Relaxed structures from a DFT study of a Mo vacancy near the interface of h-BN on monolayer MoS2

They can include metastable forms and reference structures, such as a clean host or a free molecule. Learned potentials proposed many of the starting structures, and made any amorphous part.

A periodic cell (B126Mo25N126S52, charge +2), relaxed in HSE06+D3(BJ):
329
Lattice="11.4384 0 0 0 19.8119 0 0 0 16.3476" pbc="T T T"
S 1.813 0.725 1.547
S 4.03 3.014 1.545
S 0.938 3.737 1.536
S 3.146 6.055 1.546
S 5.381 8.343 1.52
S 10.511 10.014 1.536
S 7.491 10.675 1.546
S 4.417 11.405 1.515
S 1.326 12.145 1.523
S 9.64 13.022 1.533
S 6.594 13.729 1.53
S 3.52 14.468 1.533
S 0.453 15.229 1.539
S 8.815 16.014 1.546
S 5.741 16.761 1.542
S 2.669 17.508 1.543
S 11.035 18.267 1.549
S 7.956 19.038 1.549
S 4.885 19.791 1.547
S 10.168 1.49 1.552
S 7.093 2.265 1.554
S 9.305 4.534 1.553
S 6.233 5.308 1.553
S 8.47 7.622 1.591
S 2.238 9.028 1.624
S 0.109 6.89 1.678
Mo 10.928 11.695 3.016
Mo 0.05 0.224 3.085
Mo 8.406 0.994 3.088
Mo 5.333 1.751 3.086
Mo 2.271 2.499 3.083
Mo 10.621 3.266 3.09
Mo 7.542 4.042 3.093
Mo 4.47 4.792 3.084
Mo 1.386 5.469 3.086
Mo 9.761 6.286 3.094
Mo 6.677 7.085 3.092
Mo 3.656 7.843 3.063
Mo 8.811 9.461 3.141
Mo 5.722 10.136 3.06
Mo 2.683 10.881 3.057
Mo 7.898 12.471 3.072
Mo 4.838 13.195 3.062
Mo 1.76 13.938 3.063
Mo 10.131 14.751 3.085
Mo 7.051 15.493 3.078
Mo 3.98 16.238 3.075
Mo 0.911 16.995 3.082
Mo 9.27 17.774 3.086
Mo 6.196 18.527 3.084
Mo 3.126 19.276 3.083
S 0.139 6.838 4.526
S 2.162 9.06 4.463
S 1.815 0.724 4.62
S 10.17 1.486 4.624
S 7.09 2.26 4.625
S 4.026 3.015 4.624
S 0.945 3.733 4.636
S 9.31 4.53 4.637
S 6.223 5.306 4.627
S 3.145 6.067 4.609
S 8.45 7.598 4.629
S 5.358 8.365 4.625
S 10.451 9.97 4.629
S 7.429 10.705 4.613
S 4.405 11.406 4.597
S 1.304 12.123 4.565
S 9.664 12.969 4.604
S 6.585 13.723 4.611
S 3.517 14.454 4.601
S 0.465 15.217 4.616
S 8.811 16.007 4.62
S 5.737 16.753 4.616
S 2.672 17.502 4.617
S 11.038 18.263 4.62
S 7.954 19.035 4.624
S 4.883 19.788 4.622
N 3.805 7.629 7.84
N 1.354 8.1 7.848
B 1.625 9.517 7.846
N 2.989 9.989 7.838
B 4.895 0.081 7.894
N 8.709 0.083 7.916
B 2.444 0.554 7.91
N 6.257 0.554 7.896
N 3.805 1.026 7.892
B 11.431 1.026 7.947
N 1.354 1.498 7.939
B 6.53 1.968 7.917
B 4.078 2.44 7.903
N 7.892 2.44 7.949
B 1.627 2.911 7.947
N 5.44 2.912 7.898
N 2.988 3.384 7.913
B 5.712 4.325 7.9
B 3.26 4.798 7.896
N 7.074 4.798 7.918
B 0.81 5.268 7.919
N 4.622 5.27 7.87
N 2.17 5.742 7.887
B 9.795 5.74 7.93
B 7.346 6.212 7.903
N 11.158 6.213 7.887
B 4.895 6.684 7.862
N 8.707 6.684 7.906
B 2.443 7.157 7.861
N 6.257 7.157 7.862
B 11.43 7.631 7.869
B 8.98 8.101 7.885
B 6.529 8.573 7.875
N 10.341 8.572 7.864
B 4.079 9.044 7.853
N 7.89 9.044 7.876
N 5.44 9.517 7.871
B 10.613 9.989 7.863
N 0.537 10.46 7.852
B 8.162 10.461 7.896
B 5.712 10.933 7.919
N 9.524 10.932 7.879
B 3.262 11.405 7.897
N 7.073 11.404 7.925
B 0.81 11.876 7.875
N 4.623 11.875 7.936
N 2.172 12.347 7.899
B 9.796 12.348 7.889
B 7.345 12.82 7.945
N 11.159 12.818 7.872
N 8.706 13.29 7.91
B 2.445 13.763 7.933
B 11.432 14.234 7.886
N 1.355 14.704 7.906
B 8.979 14.706 7.905
N 10.341 15.177 7.874
N 7.889 15.648 7.92
B 1.627 16.12 7.906
N 2.989 16.591 7.924
B 10.614 16.593 7.877
N 0.538 17.064 7.876
B 8.163 17.064 7.902
B 5.712 17.534 7.922
N 9.525 17.536 7.876
B 3.261 18.006 7.908
N 7.073 18.007 7.901
B 0.81 18.479 7.894
N 4.623 18.478 7.9
N 2.172 18.951 7.893
B 9.798 18.951 7.902
B 7.347 19.422 7.905
N 11.159 19.424 7.906
B 8.981 1.497 7.954
N 10.342 1.97 7.974
B 10.614 3.383 7.981
N 0.537 3.856 7.961
B 8.163 3.854 7.957
N 9.525 4.327 7.971
B 4.895 13.291 7.973
N 6.256 13.762 7.975
N 3.806 14.233 7.97
B 6.528 15.177 7.959
B 4.078 15.648 7.959
N 5.439 16.119 7.955
N 4.075 9.04 11.249
N 1.624 9.512 11.249
B 5.437 9.512 11.249
B 2.986 9.984 11.248
B 0.534 10.456 11.248
N 8.16 10.455 11.249
N 5.709 10.927 11.247
B 9.522 10.928 11.249
N 3.258 11.399 11.245
B 7.071 11.399 11.248
N 0.806 11.87 11.246
B 4.62 11.871 11.246
B 2.168 12.343 11.246
N 9.794 12.342 11.248
N 7.343 12.814 11.248
B 11.156 12.814 11.248
N 4.892 13.286 11.246
B 8.705 13.286 11.249
N 2.44 13.757 11.246
B 6.253 13.758 11.248
B 3.802 14.229 11.247
N 11.428 14.229 11.248
B 1.351 14.701 11.248
N 8.977 14.701 11.25
N 6.526 15.173 11.25
B 10.339 15.173 11.25
N 4.074 15.644 11.249
N 4.892 0.078 11.257
B 8.704 0.077 11.258
N 2.441 0.549 11.257
B 6.253 0.549 11.258
B 3.802 1.021 11.258
N 11.428 1.021 11.258
B 1.351 1.492 11.258
N 8.977 1.493 11.259
N 6.526 1.965 11.259
B 10.339 1.964 11.259
N 4.075 2.436 11.259
B 7.887 2.436 11.26
N 1.624 2.908 11.259
B 5.436 2.908 11.259
B 2.985 3.379 11.258
N 10.611 3.38 11.26
B 0.534 3.851 11.259
N 8.16 3.852 11.261
N 5.709 4.323 11.259
B 9.522 4.323 11.26
N 3.258 4.795 11.257
B 7.071 4.795 11.259
N 0.807 5.267 11.258
B 4.62 5.266 11.257
B 2.169 5.738 11.256
N 9.794 5.739 11.259
N 7.343 6.21 11.258
B 11.156 6.21 11.257
N 4.892 6.682 11.255
B 8.705 6.682 11.258
N 2.441 7.154 11.254
B 6.254 7.154 11.255
B 3.803 7.625 11.252
N 11.428 7.625 11.255
B 1.351 8.097 11.252
N 8.977 8.097 11.255
N 6.526 8.569 11.252
B 10.339 8.569 11.253
B 7.888 9.041 11.252
N 10.611 9.984 11.25
B 7.887 15.645 11.251
N 1.623 16.116 11.25
B 5.436 16.116 11.251
B 2.985 16.588 11.251
N 10.611 16.588 11.252
B 0.534 17.059 11.252
N 8.16 17.059 11.253
N 5.709 17.531 11.253
B 9.521 17.531 11.254
N 3.258 18.003 11.254
B 7.07 18.003 11.255
N 0.806 18.474 11.255
B 4.619 18.474 11.255
B 2.168 18.946 11.255
N 9.794 18.946 11.256
N 7.343 19.418 11.257
B 11.156 19.418 11.256
N 10.335 1.963 14.546
B 10.607 3.376 14.543
N 4.616 11.868 14.546
B 4.888 13.285 14.515
N 6.249 13.755 14.519
N 3.799 14.226 14.519
B 6.521 15.171 14.541
B 4.071 15.642 14.54
N 5.432 16.113 14.549
B 4.888 0.074 14.62
N 8.702 0.076 14.601
B 2.437 0.547 14.604
N 6.25 0.547 14.621
N 3.798 1.019 14.623
B 11.424 1.019 14.57
N 1.347 1.491 14.578
B 8.974 1.49 14.566
B 6.523 1.961 14.602
B 4.071 2.433 14.614
N 7.885 2.433 14.573
B 1.619 2.905 14.571
N 5.433 2.905 14.621
N 2.981 3.377 14.605
N 0.53 3.849 14.56
B 8.156 3.847 14.568
B 5.705 4.319 14.619
N 9.518 4.32 14.557
B 3.253 4.791 14.618
N 7.067 4.791 14.605
B 0.803 5.262 14.6
N 4.615 5.263 14.645
N 2.163 5.735 14.624
B 9.787 5.733 14.598
B 7.339 6.206 14.619
N 11.151 6.206 14.637
B 4.888 6.678 14.648
N 8.7 6.678 14.621
B 2.436 7.15 14.643
N 6.25 7.15 14.649
B 11.423 7.624 14.643
B 8.973 8.094 14.631
B 6.522 8.566 14.631
N 10.334 8.566 14.645
B 4.071 9.038 14.64
N 7.883 9.038 14.634
B 1.618 9.51 14.643
N 5.433 9.511 14.625
N 2.982 9.982 14.644
B 10.606 9.982 14.637
N 0.53 10.453 14.639
B 8.155 10.454 14.607
B 5.705 10.926 14.574
N 9.516 10.926 14.622
B 3.254 11.399 14.582
N 7.066 11.397 14.575
B 0.803 11.869 14.609
N 2.165 12.34 14.577
B 9.789 12.341 14.607
B 7.338 12.814 14.551
N 11.152 12.812 14.619
N 8.699 13.284 14.585
B 2.438 13.756 14.553
B 11.425 14.228 14.609
N 1.348 14.698 14.589
B 8.972 14.7 14.594
N 10.334 15.17 14.627
N 7.882 15.642 14.584
B 1.62 16.113 14.595
N 2.982 16.584 14.579
B 10.607 16.586 14.629
N 0.531 17.057 14.631
B 8.155 17.057 14.607
B 5.705 17.527 14.588
N 9.518 17.529 14.634
B 3.254 17.999 14.601
N 7.066 18 14.611
B 0.803 18.472 14.617
N 4.615 18.471 14.611
N 2.165 18.944 14.618
B 9.79 18.944 14.611
B 7.34 19.415 14.61
N 11.152 19.417 14.607
N 3.798 7.622 14.662
N 1.347 8.094 14.652

A periodic cell (B126Mo25N126S52, charge +1, net moment 1 μB), relaxed in HSE06+D3(BJ):
329
Lattice="11.4384 0 0 0 19.8119 0 0 0 16.3476" pbc="T T T"
S 5.631 0.429 1.541
S 2.563 1.175 1.541
S 10.918 1.925 1.529
S 7.834 2.704 1.528
S 4.761 3.478 1.529
S 1.685 4.154 1.522
S 10.042 4.969 1.527
S 6.971 5.774 1.524
S 3.888 6.552 1.518
S 0.825 7.137 1.493
S 6.142 8.835 1.532
S 9.586 16.452 1.546
S 6.505 17.203 1.549
S 3.434 17.955 1.55
S 0.361 18.712 1.544
S 8.711 19.478 1.538
S 9.223 8.06 1.552
S 11.297 10.37 1.592
S 8.246 11.155 1.559
S 5.224 11.895 1.556
S 2.1 12.597 1.603
S 10.458 13.414 1.568
S 7.381 14.18 1.554
S 4.301 14.917 1.565
S 1.242 15.673 1.553
S 3.002 9.601 1.663
Mo 2.08 5.967 3.001
Mo 0.8 0.676 3.076
Mo 9.157 1.441 3.068
Mo 6.075 2.211 3.068
Mo 3.014 2.949 3.075
Mo 11.357 3.693 3.062
Mo 8.271 4.483 3.054
Mo 5.201 5.263 3.053
Mo 10.516 6.72 3.091
Mo 7.439 7.546 3.067
Mo 4.409 8.323 3.07
Mo 9.598 9.898 3.056
Mo 6.52 10.609 3.097
Mo 3.506 11.385 3.107
Mo 8.692 12.926 3.098
Mo 5.637 13.667 3.101
Mo 2.546 14.405 3.106
Mo 10.91 15.201 3.084
Mo 7.828 15.948 3.088
Mo 4.751 16.696 3.091
Mo 1.677 17.45 3.085
Mo 10.033 18.223 3.078
Mo 6.952 18.98 3.079
Mo 3.877 19.732 3.081
Mo 0.285 12.143 3.158
S 3.02 9.546 4.516
S 5.635 0.441 4.611
S 2.559 1.185 4.614
S 10.916 1.937 4.609
S 7.836 2.716 4.599
S 4.768 3.493 4.604
S 1.677 4.221 4.591
S 10.023 4.948 4.594
S 6.966 5.765 4.591
S 3.858 6.542 4.562
S 0.766 7.234 4.56
S 9.214 8.069 4.59
S 6.138 8.807 4.623
S 8.274 11.134 4.626
S 2.122 12.616 4.647
S 10.429 13.473 4.639
S 7.385 14.19 4.637
S 4.307 14.93 4.634
S 1.23 15.688 4.629
S 9.589 16.463 4.62
S 6.509 17.214 4.622
S 3.432 17.964 4.622
S 0.357 18.721 4.615
S 8.714 19.489 4.612
S 11.291 10.479 4.662
S 5.234 11.888 4.65
B 2.208 0.409 7.896
N 3.57 0.88 7.915
B 11.194 0.881 7.916
N 1.118 1.352 7.883
N 10.104 1.824 7.934
B 3.842 2.295 7.904
B 1.39 2.767 7.869
N 5.204 2.767 7.928
N 2.753 3.239 7.863
B 10.377 3.238 7.9
N 0.3 3.711 7.861
B 7.926 3.709 7.925
B 5.476 4.181 7.9
N 9.287 4.182 7.898
B 3.025 4.654 7.865
N 6.837 4.653 7.897
B 0.573 5.126 7.866
N 4.387 5.126 7.869
N 1.935 5.599 7.864
B 9.561 5.597 7.88
B 7.11 6.069 7.876
N 10.922 6.07 7.875
B 4.658 6.541 7.878
N 8.472 6.541 7.87
B 2.207 7.014 7.899
N 6.02 7.013 7.867
N 3.569 7.486 7.898
B 11.196 7.485 7.909
N 1.119 7.957 7.931
B 8.745 7.956 7.888
B 6.293 8.429 7.883
N 10.107 8.428 7.918
B 3.841 8.9 7.921
N 7.655 8.9 7.881
N 5.203 9.373 7.903
B 10.379 9.843 7.948
B 7.928 10.315 7.901
B 5.475 10.787 7.914
N 9.289 10.786 7.927
N 6.837 11.259 7.891
N 4.385 11.731 7.937
B 9.562 12.201 7.923
B 7.11 12.674 7.891
N 10.923 12.672 7.947
B 4.658 13.146 7.923
N 8.472 13.145 7.888
N 6.02 13.617 7.89
N 3.568 14.088 7.927
B 11.195 14.088 7.929
N 1.118 14.559 7.928
B 8.744 14.561 7.897
B 6.293 15.034 7.899
N 10.106 15.032 7.903
B 3.842 15.504 7.91
N 7.655 15.505 7.898
B 1.39 15.976 7.905
N 5.204 15.976 7.907
N 2.752 16.447 7.897
B 10.377 16.448 7.911
N 0.301 16.919 7.897
B 7.927 16.921 7.934
B 5.477 17.392 7.935
N 9.288 17.392 7.934
B 3.026 17.863 7.904
B 0.573 18.335 7.902
N 4.388 18.334 7.93
N 1.936 18.806 7.892
N 10.922 19.279 7.925
B 4.66 19.749 7.948
N 6.021 0.409 7.984
B 8.743 1.353 7.971
B 6.293 1.823 7.968
N 7.654 2.296 7.969
B 1.39 9.371 7.963
N 2.752 9.844 7.952
N 0.302 10.314 7.987
B 3.023 11.259 7.967
B 0.573 11.729 7.981
N 1.935 12.201 7.986
B 2.207 13.616 7.953
N 6.838 17.864 7.96
B 9.56 18.807 7.953
B 7.11 19.279 7.985
N 8.471 19.75 7.987
N 2.207 0.411 11.249
B 6.02 0.411 11.249
B 3.568 0.883 11.247
N 11.194 0.883 11.247
B 1.117 1.354 11.246
N 8.743 1.355 11.246
N 6.292 1.826 11.245
B 10.105 1.826 11.245
N 3.841 2.298 11.243
B 7.654 2.298 11.243
N 1.39 2.77 11.242
B 5.203 2.769 11.242
B 2.752 3.241 11.241
N 10.377 3.242 11.241
B 0.3 3.713 11.241
N 7.926 3.713 11.241
N 5.475 4.185 11.24
B 9.288 4.185 11.241
N 3.024 4.657 11.24
B 6.837 4.656 11.241
N 0.573 5.128 11.24
B 4.386 5.128 11.241
B 1.935 5.6 11.241
N 9.56 5.6 11.241
N 7.109 6.072 11.242
B 10.922 6.072 11.242
N 4.658 6.543 11.243
B 8.471 6.543 11.244
N 2.207 7.015 11.245
B 6.02 7.015 11.245
B 3.569 7.487 11.246
N 11.194 7.487 11.246
B 1.117 7.958 11.249
N 8.743 7.959 11.249
N 6.292 8.43 11.25
B 10.105 8.43 11.251
N 3.841 8.902 11.252
B 7.654 8.902 11.253
N 1.39 9.374 11.255
B 5.203 9.373 11.254
B 2.752 9.845 11.257
N 10.377 9.845 11.258
B 0.3 10.317 11.259
N 7.926 10.317 11.259
N 5.475 10.789 11.26
B 9.288 10.789 11.261
N 3.024 11.261 11.262
B 6.837 11.261 11.261
N 0.573 11.732 11.264
B 4.386 11.732 11.263
B 1.935 12.204 11.264
N 9.56 12.204 11.265
N 7.109 12.676 11.265
B 10.922 12.676 11.265
N 4.658 13.148 11.266
B 8.471 13.148 11.265
N 2.207 13.619 11.266
B 6.02 13.619 11.265
B 3.569 14.091 11.266
N 11.194 14.091 11.266
B 1.118 14.563 11.266
N 8.743 14.562 11.265
N 6.292 15.034 11.265
B 10.105 15.034 11.265
N 3.841 15.506 11.264
B 7.654 15.506 11.264
N 1.39 15.978 11.263
B 5.203 15.978 11.263
B 2.752 16.45 11.262
N 10.377 16.449 11.262
B 0.3 16.921 11.261
N 7.926 16.921 11.261
N 5.475 17.393 11.259
B 9.288 17.393 11.259
N 3.024 17.864 11.258
B 6.837 17.864 11.257
N 0.573 18.336 11.256
B 4.386 18.336 11.256
B 1.934 18.808 11.254
N 9.56 18.808 11.254
N 7.109 19.279 11.252
B 10.922 19.28 11.252
N 4.658 19.751 11.251
B 8.471 19.751 11.251
N 6.02 0.412 14.515
B 8.742 1.355 14.519
B 6.292 1.826 14.519
N 7.653 2.298 14.514
B 1.388 9.375 14.548
N 0.3 10.318 14.544
B 7.109 19.281 14.521
N 8.47 19.753 14.514
B 2.207 0.412 14.602
N 3.569 0.883 14.579
B 11.193 0.884 14.578
N 1.116 1.355 14.607
N 10.103 1.827 14.553
B 3.841 2.298 14.579
B 1.389 2.77 14.611
N 5.203 2.769 14.552
N 2.752 3.242 14.613
B 10.376 3.242 14.579
N 0.299 3.714 14.614
B 7.925 3.713 14.553
B 5.474 4.184 14.576
N 9.286 4.185 14.578
B 3.023 4.657 14.608
N 6.836 4.656 14.578
B 0.572 5.13 14.606
N 4.385 5.129 14.603
N 1.934 5.601 14.61
B 9.56 5.6 14.594
B 7.108 6.071 14.604
N 10.921 6.073 14.594
B 4.657 6.544 14.599
N 8.47 6.544 14.611
B 2.206 7.017 14.579
N 6.019 7.016 14.615
N 3.568 7.489 14.582
B 11.194 7.488 14.574
N 1.117 7.96 14.555
B 8.744 7.959 14.606
B 6.291 8.431 14.614
N 10.105 8.431 14.581
B 3.84 8.903 14.578
N 7.654 8.903 14.624
N 5.201 9.376 14.603
N 2.751 9.847 14.563
B 10.378 9.846 14.574
B 7.926 10.318 14.621
B 5.473 10.791 14.609
N 9.288 10.79 14.606
B 3.022 11.262 14.565
N 6.835 11.262 14.637
B 0.572 11.732 14.558
N 4.384 11.734 14.596
N 1.933 12.205 14.558
B 9.56 12.204 14.612
B 7.108 12.677 14.643
N 10.921 12.676 14.589
B 4.656 13.149 14.614
N 8.471 13.148 14.647
B 2.205 13.62 14.587
N 6.018 13.62 14.646
N 3.567 14.092 14.611
B 11.193 14.091 14.606
N 1.117 14.563 14.607
B 8.743 14.565 14.637
B 6.291 15.037 14.634
N 10.104 15.036 14.63
B 3.84 15.508 14.622
N 7.654 15.509 14.634
B 1.389 15.979 14.623
N 5.202 15.98 14.624
N 2.751 16.451 14.629
B 10.376 16.452 14.615
N 0.299 16.923 14.626
B 7.926 16.924 14.59
B 5.476 17.395 14.586
N 9.287 17.395 14.586
B 3.024 17.866 14.613
N 6.837 17.867 14.559
B 0.572 18.338 14.611
N 4.386 18.338 14.584
N 1.934 18.809 14.618
B 9.559 18.811 14.556
N 10.921 19.282 14.582
B 4.659 19.753 14.555

A periodic cell (B126Mo25N126S52, charge +1, net moment 3 μB), relaxed in HSE06+D3(BJ):
329
Lattice="11.4384 0 0 0 19.8119 0 0 0 16.3476" pbc="T T T"
S 5.051 0.192 1.542
S 1.98 0.943 1.541
S 10.337 1.701 1.542
S 7.253 2.474 1.543
S 4.184 3.235 1.543
S 1.105 3.974 1.538
S 9.461 4.733 1.539
S 6.39 5.528 1.542
S 3.308 6.279 1.543
S 5.524 8.568 1.543
S 7.661 10.9 1.538
S 4.619 11.632 1.542
S 9.847 13.198 1.536
S 6.79 13.937 1.543
S 3.713 14.677 1.544
S 0.646 15.435 1.544
S 9 16.216 1.542
S 5.921 16.968 1.543
S 2.848 17.718 1.543
S 11.212 18.477 1.543
S 8.127 19.245 1.542
S 0.231 7.053 1.615
S 8.62 7.828 1.559
S 2.403 9.325 1.617
S 10.714 10.162 1.586
S 1.504 12.358 1.559
Mo 0.219 0.438 3.078
Mo 8.574 1.205 3.078
Mo 5.496 1.967 3.078
Mo 2.426 2.716 3.078
Mo 10.78 3.474 3.078
Mo 7.695 4.251 3.078
Mo 4.63 5.015 3.079
Mo 1.563 5.737 3.079
Mo 9.928 6.485 3.079
Mo 6.845 7.299 3.08
Mo 3.774 8.048 3.08
Mo 8.975 9.659 3.081
Mo 5.927 10.361 3.081
Mo 2.889 11.094 3.081
Mo 11.134 11.929 3.081
Mo 8.102 12.672 3.081
Mo 5.036 13.418 3.08
Mo 1.958 14.157 3.08
Mo 10.317 14.952 3.08
Mo 7.24 15.706 3.079
Mo 4.163 16.451 3.079
Mo 1.089 17.209 3.079
Mo 9.448 17.982 3.078
Mo 6.368 18.739 3.078
Mo 3.294 19.492 3.078
S 0.231 7.052 4.544
S 2.403 9.324 4.545
S 5.051 0.192 4.613
S 1.98 0.943 4.614
S 10.337 1.7 4.614
S 7.253 2.473 4.613
S 4.184 3.234 4.613
S 1.105 3.973 4.618
S 9.461 4.732 4.618
S 6.39 5.526 4.616
S 3.308 6.277 4.616
S 8.62 7.827 4.601
S 5.524 8.567 4.618
S 10.714 10.161 4.575
S 7.661 10.899 4.624
S 4.62 11.632 4.62
S 1.504 12.359 4.602
S 9.847 13.198 4.625
S 6.79 13.938 4.618
S 3.713 14.678 4.616
S 0.646 15.436 4.615
S 9 16.217 4.616
S 5.921 16.969 4.615
S 2.848 17.72 4.614
S 11.212 18.478 4.614
S 8.127 19.246 4.614
B 4.838 0.013 7.892
N 8.652 0.013 7.949
B 2.386 0.485 7.911
N 6.201 0.484 7.91
N 3.748 0.957 7.891
N 1.297 1.429 7.945
B 6.473 1.899 7.93
B 4.021 2.371 7.897
B 1.569 2.843 7.938
N 5.383 2.842 7.902
N 2.93 3.314 7.9
B 5.655 4.257 7.898
B 3.203 4.729 7.885
N 7.017 4.729 7.917
B 0.752 5.2 7.914
N 4.566 5.201 7.87
N 2.113 5.673 7.882
B 9.739 5.671 7.924
B 7.289 6.144 7.901
N 11.101 6.144 7.897
B 4.838 6.616 7.878
N 8.65 6.616 7.897
B 2.386 7.088 7.88
N 6.2 7.088 7.882
N 3.749 7.561 7.879
B 11.374 7.56 7.879
N 1.297 8.032 7.878
B 8.923 8.031 7.882
B 6.471 8.504 7.901
N 10.284 8.503 7.87
B 4.021 8.976 7.913
N 7.833 8.976 7.887
B 1.57 9.447 7.898
N 5.382 9.448 7.928
N 2.932 9.919 7.923
B 10.557 9.919 7.877
N 0.481 10.391 7.893
B 8.104 10.391 7.903
N 9.467 10.863 7.879
N 7.015 11.335 7.94
B 0.753 11.805 7.915
B 9.739 12.278 7.889
B 7.287 12.75 7.939
N 11.102 12.749 7.889
N 8.649 13.221 7.897
B 11.374 14.164 7.893
N 1.298 14.635 7.916
B 8.922 14.636 7.888
B 6.471 15.107 7.93
N 10.284 15.107 7.869
B 4.02 15.579 7.94
N 7.832 15.579 7.893
B 1.57 16.051 7.905
N 5.381 16.05 7.923
N 2.931 16.522 7.91
B 10.557 16.524 7.881
N 0.48 16.995 7.886
B 8.106 16.995 7.893
B 5.655 17.466 7.899
N 9.468 17.467 7.889
B 3.203 17.938 7.894
N 7.017 17.938 7.895
B 0.752 18.411 7.907
N 4.565 18.409 7.885
N 2.114 18.882 7.897
B 9.74 18.883 7.929
B 7.29 19.353 7.919
N 11.102 19.354 7.937
B 11.374 0.957 7.966
B 8.924 1.428 7.979
N 10.285 1.9 7.995
N 7.834 2.371 7.969
B 10.557 3.314 7.981
N 0.479 3.786 7.954
B 8.106 3.785 7.959
N 9.467 4.257 7.968
B 5.654 10.863 7.959
B 3.204 11.334 7.963
N 4.565 11.806 7.987
N 2.115 12.277 7.955
B 4.837 13.221 7.985
B 2.387 13.692 7.956
N 6.198 13.692 7.962
N 3.748 14.163 7.975
N 4.838 0.013 11.252
B 8.651 0.012 11.252
N 2.387 0.484 11.252
B 6.2 0.484 11.252
B 3.749 0.956 11.252
N 11.374 0.956 11.252
B 1.298 1.427 11.252
N 8.923 1.427 11.252
N 6.472 1.899 11.252
B 10.285 1.899 11.252
N 4.021 2.371 11.252
B 7.834 2.371 11.252
N 1.57 2.843 11.252
B 5.383 2.842 11.252
B 2.932 3.314 11.252
N 10.557 3.315 11.252
B 0.481 3.786 11.252
N 8.106 3.786 11.252
N 5.655 4.258 11.253
B 9.468 4.258 11.253
N 3.204 4.73 11.253
B 7.017 4.729 11.253
N 0.753 5.202 11.253
B 4.566 5.201 11.253
B 2.115 5.673 11.253
N 9.74 5.673 11.253
N 7.289 6.145 11.253
B 11.102 6.145 11.253
N 4.838 6.617 11.253
B 8.651 6.616 11.254
N 2.387 7.088 11.254
B 6.2 7.088 11.254
B 3.749 7.56 11.254
N 11.374 7.56 11.254
B 1.298 8.032 11.254
N 8.923 8.032 11.254
N 6.472 8.503 11.254
B 10.285 8.503 11.254
N 4.021 8.975 11.254
B 7.834 8.975 11.254
N 1.57 9.447 11.254
B 5.383 9.447 11.254
B 2.932 9.918 11.254
N 10.557 9.918 11.254
B 0.481 10.39 11.254
N 8.106 10.39 11.254
N 5.655 10.862 11.254
B 9.468 10.862 11.254
N 3.204 11.334 11.254
B 7.017 11.334 11.254
N 0.753 11.805 11.254
B 4.566 11.806 11.254
B 2.115 12.277 11.254
N 9.74 12.277 11.254
N 7.289 12.749 11.254
B 11.102 12.749 11.254
N 4.838 13.221 11.254
B 8.651 13.221 11.254
N 2.387 13.692 11.254
B 6.2 13.692 11.254
B 3.749 14.164 11.254
N 11.374 14.164 11.254
B 1.298 14.636 11.253
N 8.923 14.636 11.254
N 6.472 15.108 11.253
B 10.285 15.108 11.253
N 4.021 15.579 11.253
B 7.834 15.579 11.253
N 1.57 16.051 11.253
B 5.383 16.051 11.253
B 2.932 16.523 11.253
N 10.557 16.522 11.253
B 0.481 16.994 11.253
N 8.106 16.994 11.253
N 5.655 17.466 11.252
B 9.468 17.466 11.252
N 3.204 17.938 11.252
B 7.017 17.938 11.252
N 0.753 18.409 11.252
B 4.566 18.409 11.252
B 2.115 18.881 11.252
N 9.74 18.881 11.252
N 7.289 19.353 11.252
B 11.102 19.353 11.252
B 11.373 0.957 14.539
B 8.923 1.428 14.526
N 10.284 1.9 14.51
N 7.834 2.371 14.537
B 10.556 3.314 14.525
B 8.106 3.785 14.548
N 9.467 4.257 14.539
B 3.203 11.334 14.547
N 4.565 11.806 14.522
B 4.837 13.221 14.524
N 6.198 13.692 14.546
N 3.747 14.163 14.532
B 4.838 0.013 14.613
N 8.651 0.013 14.556
B 2.385 0.485 14.594
N 6.2 0.484 14.595
N 3.748 0.956 14.614
N 1.296 1.429 14.56
B 6.473 1.899 14.576
B 4.02 2.371 14.609
B 1.568 2.843 14.568
N 5.383 2.842 14.604
N 2.93 3.314 14.607
N 0.479 3.786 14.552
B 5.655 4.257 14.609
B 3.203 4.729 14.622
N 7.017 4.728 14.59
B 0.752 5.2 14.594
N 4.565 5.201 14.638
N 2.113 5.673 14.626
B 9.739 5.671 14.585
B 7.288 6.144 14.608
N 11.1 6.144 14.612
B 4.837 6.616 14.631
N 8.65 6.615 14.612
B 2.386 7.088 14.629
N 6.199 7.088 14.628
N 3.748 7.561 14.63
B 11.374 7.56 14.631
N 1.297 8.032 14.632
B 8.922 8.031 14.627
B 6.471 8.504 14.609
N 10.284 8.503 14.64
B 4.021 8.976 14.597
N 7.832 8.976 14.623
B 1.569 9.447 14.613
N 5.382 9.448 14.582
N 2.931 9.919 14.587
B 10.557 9.919 14.634
N 0.48 10.39 14.618
B 8.104 10.391 14.607
B 5.653 10.863 14.55
N 9.466 10.863 14.631
N 7.015 11.335 14.569
B 0.753 11.805 14.595
N 2.114 12.277 14.553
B 9.739 12.278 14.62
B 7.287 12.75 14.57
N 11.102 12.749 14.619
N 8.649 13.221 14.611
B 2.386 13.692 14.552
B 11.374 14.164 14.614
N 1.297 14.635 14.591
B 8.922 14.636 14.62
B 6.47 15.107 14.577
N 10.284 15.107 14.638
B 4.02 15.578 14.567
N 7.832 15.579 14.614
B 1.569 16.051 14.601
N 5.381 16.05 14.583
N 2.931 16.522 14.596
B 10.557 16.524 14.625
N 0.48 16.995 14.62
B 8.105 16.995 14.613
B 5.654 17.466 14.606
N 9.467 17.467 14.617
B 3.203 17.938 14.611
N 7.016 17.938 14.61
B 0.752 18.411 14.598
N 4.565 18.409 14.62
N 2.114 18.882 14.608
B 9.74 18.883 14.576
B 7.29 19.353 14.586
N 11.101 19.354 14.568
